Relaxed structures from a DFT study of a vacancy of Si next to interstitial F in Si (Fd-3m)

They can include metastable forms and reference structures, such as a clean host or a free molecule. Learned potentials proposed many of the starting structures, and made any amorphous part.

A periodic cell (FSi255, net moment 1 μB), relaxed in r2SCAN:
256
Lattice="-10.8885 10.8885 10.8885 10.8885 -10.8885 10.8885 10.8885 10.8885 -10.8885" pbc="T T T"
Si 10.881 8.17 -8.169
Si 6.805 9.532 -6.8
Si 5.441 5.44 -5.441
Si 8.165 8.167 -5.443
Si 5.445 10.894 -5.44
Si 5.437 16.334 -5.426
Si 9.531 4.093 -4.078
Si 6.802 6.805 -4.083
Si 12.237 6.808 -4.107
Si 4.082 9.529 -4.082
Si 9.528 9.53 -4.085
Si 6.806 12.263 -4.085
Si 4.086 14.969 -4.061
Si 13.587 5.421 -2.774
Si 10.887 2.721 -2.721
Si 16.329 2.726 -2.727
Si 5.438 2.753 -2.681
Si 8.164 5.45 -2.718
Si 5.442 8.168 -2.721
Si 10.891 8.164 -2.727
Si 2.718 10.887 -2.72
Si 8.172 10.895 -2.724
Si 5.444 13.602 -2.706
Si 2.723 16.334 -2.71
Si 14.974 1.361 -1.363
Si 12.247 4.082 -1.37
Si 4.078 6.804 -1.364
Si 9.527 6.808 -1.363
Si 14.94 6.774 -1.435
Si 6.807 9.531 -1.364
Si 4.08 12.24 -1.351
Si 1.36 14.971 -1.355
Si 6.811 14.964 -1.35
Si 1.353 20.422 -1.35
Si 4.073 1.366 -1.349
Si 9.537 1.371 -1.337
Si 6.806 4.106 -1.336
Si 5.438 0.005 0.009
Si 10.896 -0.001 0.013
Si 16.338 0.004 -0.001
Si 2.707 2.733 0.006
Si 8.165 2.731 0.013
Si 13.606 2.719 -0.007
Si 10.885 5.44 -0.007
Si 5.44 5.461 0.015
Si 16.287 5.461 -0.036
Si 13.627 8.121 -0.036
Si 2.715 8.163 -0.002
Si 8.17 8.173 -0.001
Si 5.444 10.881 0.005
Si 2.717 13.605 0.004
Si -0.006 16.329 0.004
Si 5.447 16.327 0.006
Si 2.716 19.058 0.006
Si 14.962 4.083 1.347
Si 12.249 6.796 1.347
Si 4.069 -1.351 1.366
Si 9.531 -1.364 1.367
Si 14.984 -1.359 1.368
Si 20.407 -1.355 1.363
Si 1.319 1.402 1.367
Si 6.801 1.365 1.367
Si 12.252 1.362 1.367
Si 17.689 1.373 1.363
Si 4.075 4.091 1.364
Si 9.528 4.087 1.367
Si 1.348 6.811 1.363
Si 6.807 6.819 1.368
Si 4.08 9.519 1.362
Si 9.539 9.523 1.363
Si 1.352 12.243 1.362
Si 6.811 12.242 1.363
Si 4.082 14.966 1.363
Si 1.354 17.693 1.363
Si 16.334 -2.723 2.732
Si 2.697 0.024 2.719
Si 8.16 -0.006 2.721
Si 13.62 0.004 2.723
Si 19.048 0.009 2.724
Si 5.439 2.73 2.722
Si 10.875 2.709 2.725
Si 16.325 2.736 2.72
Si -0.064 2.785 2.719
Si 2.711 5.45 2.724
Si 13.577 5.412 2.708
Si 8.169 5.454 2.723
Si -0.014 8.173 2.723
Si 5.443 8.169 2.732
Si 10.902 8.159 2.72
Si -2.706 10.906 2.735
Si 2.717 10.881 2.719
Si 8.175 10.883 2.724
Si 0.001 13.612 2.725
Si 5.447 13.604 2.72
Si 2.72 16.331 2.719
Si 14.969 -4.087 4.087
Si 1.352 -1.353 4.077
Si 6.8 -1.365 4.078
Si 12.258 -1.361 4.078
Si -1.374 1.379 4.083
Si 4.073 1.369 4.079
Si 9.518 1.352 4.081
Si 14.975 1.369 4.086
Si 1.342 4.095 4.084
Si 6.805 4.092 4.078
Si 12.231 4.065 4.087
Si -1.404 6.832 4.073
Si 4.079 6.803 4.087
Si 9.534 6.809 4.086
Si 1.356 9.526 4.086
Si 6.809 9.528 4.088
Si 4.083 12.24 4.075
Si -1.35 12.261 4.104
Si -4.086 14.967 4.086
Si 1.361 14.972 4.081
Si -1.371 17.694 4.075
Si 4.081 17.692 4.077
Si 14.857 6.691 4.155
Si -3.943 9.669 4.302
Si 2.718 -2.717 5.431
Si 8.17 -2.726 5.432
Si 13.608 -2.723 5.448
Si -0.007 0.01 5.44
Si 5.44 0.005 5.432
Si 10.898 0.002 5.434
Si -2.736 2.749 5.431
Si 2.711 2.728 5.441
Si 8.168 2.733 5.434
Si 13.615 2.729 5.449
Si 5.443 5.443 5.448
Si 10.895 5.45 5.449
Si -0.03 5.456 5.431
Si 2.717 8.164 5.448
Si 8.171 8.168 5.448
Si 5.444 10.888 5.445
Si 2.724 13.602 5.431
Si -0.009 16.335 5.431
Si -2.647 8.185 5.544
Si 13.612 8.159 5.463
Si 0.012 10.892 5.458
Si -5.426 10.965 5.543
Si -2.719 13.623 5.458
Si 9.527 -6.806 6.804
Si 6.806 -4.084 6.79
Si 12.243 -4.085 6.808
Si 4.082 -1.36 6.79
Si 9.538 -1.361 6.784
Si 1.36 1.361 6.804
Si 6.805 1.373 6.784
Si 12.253 1.363 6.804
Si -1.367 4.087 6.806
Si 4.08 4.077 6.808
Si 9.529 4.087 6.804
Si -4.084 6.815 6.821
Si 1.349 6.802 6.803
Si 6.807 6.805 6.807
Si 12.247 6.809 6.827
Si -6.796 9.528 6.821
Si 4.083 9.525 6.806
Si 9.54 9.529 6.803
Si 1.371 12.254 6.811
Si 6.808 12.251 6.804
Si 4.085 14.96 6.781
Si -1.307 9.552 6.877
Si -4.059 12.304 6.877
Si 5.442 -2.723 8.145
Si 8.183 0.017 8.122
Si 10.887 -8.166 8.166
Si 8.16 -5.44 8.161
Si 13.602 -5.449 8.165
Si 10.876 -2.721 8.168
Si 2.726 -0.006 8.161
Si 0 2.721 8.166
Si 5.445 2.71 8.168
Si 10.891 2.725 8.165
Si -2.725 5.442 8.174
Si 2.717 5.436 8.165
Si 8.164 5.441 8.169
Si -5.442 8.17 8.186
Si 0.031 8.161 8.207
Si 5.445 8.165 8.167
Si 10.879 8.167 8.183
Si -8.169 10.886 8.174
Si -2.711 10.9 8.205
Si 2.727 10.886 8.17
Si 8.172 10.895 8.165
Si 9.519 -9.51 9.535
Si 6.795 -6.793 9.522
Si 12.231 -6.797 9.535
Si 9.502 -4.073 9.533
Si 1.373 -1.371 9.522
Si 12.242 -1.363 9.527
Si 6.828 -1.337 9.464
Si 4.093 1.336 9.533
Si -1.345 1.353 9.535
Si 9.527 1.361 9.518
Si 1.369 4.066 9.535
Si 6.803 4.076 9.527
Si -6.805 6.806 9.54
Si -1.357 6.796 9.539
Si 4.081 6.801 9.525
Si 9.518 6.803 9.537
Si -4.082 9.53 9.546
Si 6.808 9.53 9.524
Si 1.383 9.529 9.552
Si 10.877 -10.875 10.893
Si 8.151 -8.139 10.895
Si 10.86 -5.428 10.895
Si 8.117 -2.696 10.875
Si 0.027 -0.015 10.895
Si 5.47 -0.049 10.875
Si 10.875 -0.004 10.887
Si -2.71 2.711 10.893
Si 2.738 2.694 10.895
Si 8.161 2.71 10.887
Si 0.01 5.429 10.894
Si 5.441 5.438 10.887
Si -2.718 8.161 10.898
Si 2.738 8.163 10.903
Si 8.158 8.167 10.894
Si 6.528 -3.858 12.172
Si 4.308 -1.638 12.172
Si 9.508 -1.365 12.247
Si 6.8 1.343 12.247
Si 9.425 -6.701 12.266
Si 1.465 1.259 12.266
Si -1.321 4.041 12.256
Si 4.088 4.071 12.252
Si 9.52 4.075 12.25
Si -4.074 6.792 12.255
Si 1.368 6.798 12.253
Si 6.796 6.803 12.25
Si 7.98 -5.263 13.577
Si 2.903 -0.185 13.577
Si 0.063 2.658 13.608
Si 5.451 2.709 13.612
Si -2.698 5.419 13.607
Si 2.727 5.434 13.613
Si 8.158 5.44 13.607
Si -5.448 8.163 13.607
Si 0.007 8.162 13.611
F 5.929 -2.237 14.418
Si 6.785 -6.765 14.957
Si 1.401 -1.381 14.957
Si -1.344 1.348 14.972
Si 4.109 1.319 14.962
Si -4.076 4.074 14.966
Si 1.373 4.065 14.973
Si -1.353 6.796 14.967
Si 0.026 -0.013 16.319
Si -2.713 2.716 16.328
Si 2.733 2.693 16.319
Si -5.44 5.441 16.32
Si 0.005 5.434 16.329
Si 1.364 1.355 17.694
Si 4.079 4.072 17.692

A periodic cell (FSi255, charge -1, net moment 2 μB), relaxed in r2SCAN:
256
Lattice="-10.8885 10.8885 10.8885 10.8885 -10.8885 10.8885 10.8885 10.8885 -10.8885" pbc="T T T"
Si 10.897 8.176 -8.169
Si 9.542 6.821 -6.805
Si 10.895 5.447 -5.447
Si 5.453 5.462 -5.435
Si 8.169 8.174 -5.447
Si 9.54 4.09 -4.076
Si 6.811 6.818 -4.076
Si 12.252 6.804 -4.085
Si 9.525 9.531 -4.085
Si 6.797 12.249 -4.091
Si 4.083 14.976 -4.084
Si 4.1 4.125 -4.041
Si 5.452 2.731 -2.704
Si 10.895 2.72 -2.719
Si 16.334 2.722 -2.723
Si 8.168 5.447 -2.719
Si 13.613 5.434 -2.732
Si 2.719 5.467 -2.699
Si 5.441 8.174 -2.719
Si 10.885 8.164 -2.729
Si 8.156 10.891 -2.732
Si 5.444 13.613 -2.723
Si 4.082 1.361 -1.36
Si 14.972 1.361 -1.361
Si 12.252 4.081 -1.362
Si 9.527 6.805 -1.361
Si 14.959 6.797 -1.369
Si 6.802 9.531 -1.362
Si 12.238 9.517 -1.365
Si 9.519 12.238 -1.368
Si 4.083 12.251 -1.361
Si 9.542 1.361 -1.346
Si 6.811 4.09 -1.348
Si 4.083 6.82 -1.346
Si 10.897 -0.003 0.01
Si 2.719 2.722 0
Si 8.169 2.719 0.008
Si 13.614 2.723 0.002
Si 5.441 5.447 0.008
Si 10.885 5.437 -0.002
Si 2.719 8.175 0.009
Si 8.158 8.164 -0.002
Si 13.602 8.154 -0.012
Si 5.445 10.892 0.002
Si 10.876 10.881 -0.011
Si 2.72 13.612 -0.002
Si 1.358 1.36 1.36
Si 6.803 1.357 1.363
Si 12.253 1.363 1.366
Si 17.692 1.363 1.36
Si 4.079 4.081 1.363
Si 9.525 4.081 1.364
Si 14.97 4.089 1.363
Si 1.357 6.805 1.361
Si 6.802 6.804 1.364
Si 12.238 6.801 1.351
Si 4.084 9.532 1.366
Si 9.522 9.517 1.351
Si 1.36 12.249 1.359
Si 6.81 12.249 1.363
Si 4.084 14.971 1.36
Si 1.361 17.693 1.358
Si 2.722 0.001 2.721
Si 8.166 -0.002 2.724
Si 13.611 -0.001 2.723
Si 19.054 0.002 2.72
Si -0.003 2.724 2.721
Si 5.438 2.716 2.723
Si 10.89 2.723 2.726
Si 16.332 2.725 2.721
Si 2.719 5.444 2.724
Si 8.156 5.434 2.725
Si 13.607 5.453 2.719
Si -0.005 8.166 2.722
Si 5.445 8.168 2.726
Si 10.876 8.155 2.716
Si -2.727 10.891 2.725
Si 2.721 10.889 2.723
Si 8.175 10.885 2.719
Si -0.001 13.611 2.719
Si 5.446 13.61 2.721
Si 2.723 16.333 2.72
Si -2.698 16.357 2.72
Si 4.084 -4.084 4.084
Si 14.971 -4.082 4.083
Si 1.365 -1.356 4.085
Si 6.804 -1.363 4.085
Si 12.246 -1.362 4.083
Si 17.692 -1.36 4.08
Si -1.362 1.362 4.084
Si 4.08 1.358 4.086
Si 9.526 1.361 4.085
Si 14.968 1.363 4.081
Si -4.085 4.087 4.084
Si 1.359 4.082 4.085
Si 6.797 4.075 4.083
Si 12.251 4.089 4.083
Si -1.366 6.804 4.084
Si 4.083 6.805 4.085
Si 9.519 6.798 4.072
Si 1.36 9.525 4.083
Si 6.81 9.529 4.083
Si -1.36 12.249 4.083
Si 4.085 12.247 4.081
Si -4.04 15.015 4.101
Si 1.362 14.97 4.08
Si 5.446 -5.445 5.445
Si 2.725 -2.72 5.446
Si 8.165 -2.725 5.446
Si 13.607 -2.723 5.445
Si 0.001 0.004 5.446
Si 5.443 -0.001 5.447
Si 10.886 -0.001 5.446
Si 16.326 0.001 5.439
Si -2.724 2.724 5.445
Si 2.72 2.722 5.447
Si 8.165 2.722 5.447
Si 13.609 2.725 5.444
Si -0.004 5.444 5.446
Si 5.444 5.443 5.447
Si 10.891 5.455 5.441
Si -2.734 8.169 5.435
Si 2.72 8.164 5.446
Si 8.177 8.169 5.441
Si -0.001 10.885 5.445
Si 5.446 10.887 5.444
Si 2.722 13.605 5.439
Si -5.383 10.899 5.507
Si -2.704 13.62 5.453
Si 6.801 -4.08 6.811
Si 12.244 -4.087 6.803
Si 4.082 -1.359 6.811
Si 9.522 -1.36 6.808
Si 14.967 -1.36 6.804
Si 1.362 1.36 6.811
Si 6.804 1.362 6.81
Si 12.247 1.363 6.805
Si -1.358 4.079 6.811
Si 4.083 4.082 6.81
Si 9.53 4.089 6.802
Si -4.088 6.804 6.802
Si 1.362 6.8 6.809
Si 6.81 6.809 6.802
Si 12.264 6.828 6.784
Si -1.365 9.523 6.803
Si 4.084 9.526 6.805
Si 9.549 9.542 6.785
Si 1.362 12.246 6.804
Si 6.808 12.25 6.805
Si -4.041 12.267 6.849
Si 4.082 14.964 6.798
Si 8.165 -5.445 8.166
Si 5.44 -2.719 8.178
Si 10.883 -2.724 8.166
Si 2.718 -0.003 8.176
Si 8.156 -0.004 8.174
Si 13.608 0.002 8.167
Si 0.003 2.719 8.178
Si 5.436 2.714 8.174
Si 10.885 2.724 8.166
Si -2.724 5.444 8.166
Si 2.717 5.434 8.174
Si 8.165 5.443 8.166
Si 13.606 5.452 8.157
Si -5.454 8.169 8.155
Si -0.002 8.162 8.166
Si 5.445 8.163 8.166
Si 10.892 8.171 8.153
Si -2.699 10.886 8.191
Si 2.723 10.886 8.167
Si 8.173 10.884 8.157
Si 6.801 -6.8 9.531
Si 12.244 -6.808 9.524
Si 9.518 -4.08 9.531
Si 12.246 -1.361 9.527
Si 6.784 -1.346 9.55
Si 4.078 1.357 9.543
Si 9.522 1.361 9.526
Si -4.078 4.079 9.531
Si 6.801 4.079 9.526
Si 12.25 4.086 9.522
Si -6.806 6.804 9.523
Si -1.358 6.797 9.531
Si 4.083 6.8 9.527
Si 9.53 6.809 9.519
Si -4.087 9.523 9.524
Si 1.361 9.524 9.527
Si 6.808 9.528 9.522
Si 1.376 4.062 9.551
Si 8.165 -8.165 10.885
Si 5.44 -5.433 10.892
Si 10.883 -5.445 10.887
Si 8.152 -2.718 10.893
Si 5.388 -0.025 10.93
Si 10.883 0 10.888
Si -2.712 2.719 10.892
Si 2.695 2.665 10.931
Si 8.154 2.713 10.891
Si -5.444 5.444 10.885
Si 0.004 5.43 10.893
Si 5.434 5.432 10.891
Si 10.886 5.444 10.884
Si -8.167 8.166 10.884
Si -2.723 8.162 10.887
Si 2.721 8.162 10.888
Si 8.165 8.164 10.884
Si -5.445 10.885 10.888
Si 5.445 10.887 10.886
Si 9.523 4.08 12.245
Si 6.802 6.802 12.245
Si -6.807 9.525 12.249
Si -1.362 9.524 12.25
Si 4.082 9.526 12.247
Si 9.526 9.528 12.247
Si 9.522 -6.803 12.251
Si 6.784 -4.061 12.265
Si 3.971 -1.352 12.259
Si 9.521 -1.36 12.251
Si 1.371 1.246 12.263
Si 6.788 1.351 12.253
Si -1.34 4.063 12.265
Si 4.072 4.066 12.253
Si -4.081 6.8 12.251
Si 1.361 6.799 12.251
Si 8.156 -5.437 13.607
Si 5.389 -2.681 13.586
Si 0.04 2.666 13.585
Si 5.506 2.785 13.622
Si -2.716 5.435 13.606
Si 2.724 5.439 13.614
Si -5.443 8.164 13.61
Si -0.001 8.162 13.611
Si 5.444 8.166 13.608
F 3.325 0.594 14.203
Si 1.372 -1.347 14.855
Si 4.078 -4.068 14.968
Si 6.788 -1.358 14.962
Si -1.347 1.356 14.967
Si -4.08 4.082 14.972
Si 1.363 4.066 14.961
Si -1.363 6.8 14.972
Si 4.256 1.532 15.143
Si 5.435 -5.437 16.325
Si 2.695 -2.679 16.276
Si 0.041 -0.026 16.277
Si -2.716 2.714 16.325
Si 0.002 5.432 16.324
Si 2.732 2.782 16.393
Si 4.072 -1.358 17.677
Si 1.363 1.35 17.677
Si -1.363 4.079 17.69
Si 2.724 0.003 19.05
Si 0.002 2.713 19.043
Si 1.361 -1.36 20.41
Si -1.363 1.361 20.411
Si -0.001 0 21.772
